Relaxed surfaces of Er4Pt3Ga (Pmm2)

Miller indices refer to the conventional cell with roughly a = 3.7 Å, b = 4.4 Å, c = 10.7 Å. A slab's termination, or an adsorbate's site, needn't be the most stable one. Unless it was free, the lattice is the bulk crystal's, which may come from another functional.

A (001) slab (4 Er, 1 Ga and 3 Pt atoms), relaxed in r2SCAN with the first 4 atoms held:
8
Lattice="3.721 0 0 0 4.3983 0 0 0 23.4286" pbc="T T F"
Pt 1.86 0 9.954
Er 0 2.199 10.669
Er 1.86 0 12.931
Pt 0 2.199 13.47
Er 0 0 7.794
Ga 1.86 2.199 8.23
Pt 0 0 15.299
Er 1.86 2.199 15.707

A (111) slab (16 Er, 4 Ga and 12 Pt atoms), relaxed in r2SCAN with the first 16 atoms held:
32
Lattice="5.7611 0 0 2.4033 10.9273 0 0 0 24.4497" pbc="T T F"
Pt 2.156 1.136 10.383
Pt 3.358 6.7 10.41
Er 6.238 7.139 10.528
Er 5.037 1.826 10.569
Er 2.156 4.01 11.157
Er 3.358 9.459 11.153
Pt 5.037 4.53 11.297
Ga 6.238 10.093 11.324
Pt 5.514 0.397 13.126
Pt 6.716 5.962 13.153
Er 2.633 1.088 13.312
Er 3.835 6.4 13.271
Er 5.514 3.272 13.9
Er 6.716 8.72 13.896
Pt 2.633 3.792 14.04
Ga 3.835 9.354 14.067
Pt 5.828 7.384 7.835
Pt 4.751 1.883 7.854
Er 1.882 2.498 7.932
Er 2.999 7.82 7.92
Er 5.865 10.151 8.406
Ga 2.982 10.785 8.414
Er 4.667 4.683 8.485
Pt 1.784 5.199 8.563
Pt 5.485 10.639 15.817
Pt 4.247 5.297 15.894
Er 1.388 5.755 15.933
Er 0.231 0.417 15.97
Er 3.074 2.548 16.525
Pt 5.996 3.146 16.6
Er 4.305 8.022 16.615
Ga 7.204 8.729 16.787

A (110) slab (16 Er, 4 Ga and 12 Pt atoms), relaxed in r2SCAN with the first 16 atoms held:
32
Lattice="5.7611 0 0 0 10.5515 0 0 0 25.2226" pbc="T T F"
Er 3.358 0.009 10.481
Ga 0.477 0.665 10.481
Pt 3.358 7.704 10.481
Er 0.477 8.158 10.481
Pt 2.156 2.324 11.901
Er 5.037 3.039 11.901
Er 2.156 5.3 11.901
Pt 5.037 5.839 11.901
Er 0.955 0.009 13.322
Ga 3.835 0.665 13.322
Pt 0.955 7.704 13.322
Er 3.835 8.158 13.322
Pt 5.514 2.324 14.742
Er 2.633 3.039 14.742
Er 5.514 5.3 14.742
Pt 2.633 5.839 14.742
Ga 2.809 0.693 7.674
Er 5.716 10.546 7.698
Pt 5.729 7.763 7.814
Er 2.899 8.207 7.784
Pt 4.584 2.305 9.117
Er 1.69 3.052 9.116
Er 4.577 5.266 9.116
Pt 1.697 5.852 9.076
Er 1.355 8.197 16.071
Er 4.202 0.013 16.206
Pt 4.23 7.743 16.153
Ga 1.34 0.656 16.31
Pt 2.957 2.492 17.395
Er 0.074 3.073 17.444
Pt 0.169 5.835 17.4
Er 3.007 5.32 17.451

A (112) slab (20 Er, 5 Ga and 15 Pt atoms), relaxed in r2SCAN with the first 16 atoms held:
40
Lattice="5.7611 0 0 -0.9546 11.9839 0 0 0 26.9515" pbc="T T F"
Pt 3.358 5.436 11.441
Er 2.156 2.646 11.552
Er 0.477 5.836 11.657
Pt 5.037 3.121 11.808
Pt 4.559 10.663 12.642
Er 3.358 7.952 12.796
Er 1.679 11.292 12.981
Ga 0.477 8.53 13.107
Pt 0.955 4.089 13.943
Er 5.514 1.3 14.054
Er 3.835 4.489 14.158
Pt 2.633 1.774 14.309
Pt 2.156 9.316 15.144
Er 0.955 6.605 15.297
Er -0.724 9.946 15.483
Ga 3.835 7.183 15.608
Pt 4.681 1.38 7.864
Er 2.473 10.866 7.873
Er 1.811 1.988 8.046
Ga -0.419 11.265 7.976
Er 4.62 3.945 9.128
Pt -0.002 6.688 9.069
Pt 1.747 4.421 9.312
Er 2.925 7.111 9.261
Pt 2.186 0.012 10.095
Er -0.03 9.26 10.21
Er 5.077 0.621 10.511
Ga 2.842 9.83 10.567
Pt 4.34 2.846 16.52
Er 2.165 11.965 16.514
Pt 0.194 0.429 16.776
Er 1.48 3.187 16.762
Pt -0.215 8.024 17.581
Er 4.353 5.354 17.782
Er 2.679 8.683 17.904
Ga 1.491 5.974 18.155
Pt 1.887 1.264 18.849
Er -0.208 10.598 18.941
Er 4.81 1.774 19.035
Pt 2.773 11.16 19.13
